Relaxed crystal structures

MgIr4Al3 (Im-3m), relaxed in r2SCAN:
{"group": "Im-3m", "cell": {"a": 6.015}, "sites": [["Mg", "2a", 0, 0, 0], ["Al", "6b", 0, 0.5, 0.5], ["Ir", "8c", 0.25, 0.25, 0.25]]}

MgIr4Al3 (P4/mmm), relaxed in r2SCAN:
{"group": "P4/mmm", "cell": {"a": 3.003, "c": 12.141}, "sites": [["Mg", "1a", 0, 0, 0], ["Al", "1b", 0, 0, 0.5], ["Al", "2g", 0, 0, 0.2495], ["Ir", "2h", 0.5, 0.5, 0.1352], ["Ir", "2h", 0.5, 0.5, 0.3778]]}

MgIr4Al3 (P4/mmm), relaxed in r2SCAN:
{"group": "P4/mmm", "cell": {"a": 6.025, "c": 3.004}, "sites": [["Mg", "1a", 0, 0, 0], ["Al", "1c", 0.5, 0.5, 0], ["Al", "2f", 0, 0.5, 0], ["Ir", "4k", 0.2561, 0.2561, 0.5]]}

MgIr4Al3 (I4/mmm), relaxed in r2SCAN:
{"group": "I4/mmm", "cell": {"a": 4.251, "c": 12.055}, "sites": [["Mg", "2a", 0, 0, 0], ["Al", "2b", 0, 0, 0.5], ["Al", "4e", 0, 0, 0.2486], ["Ir", "8g", 0, 0.5, 0.1281]]}
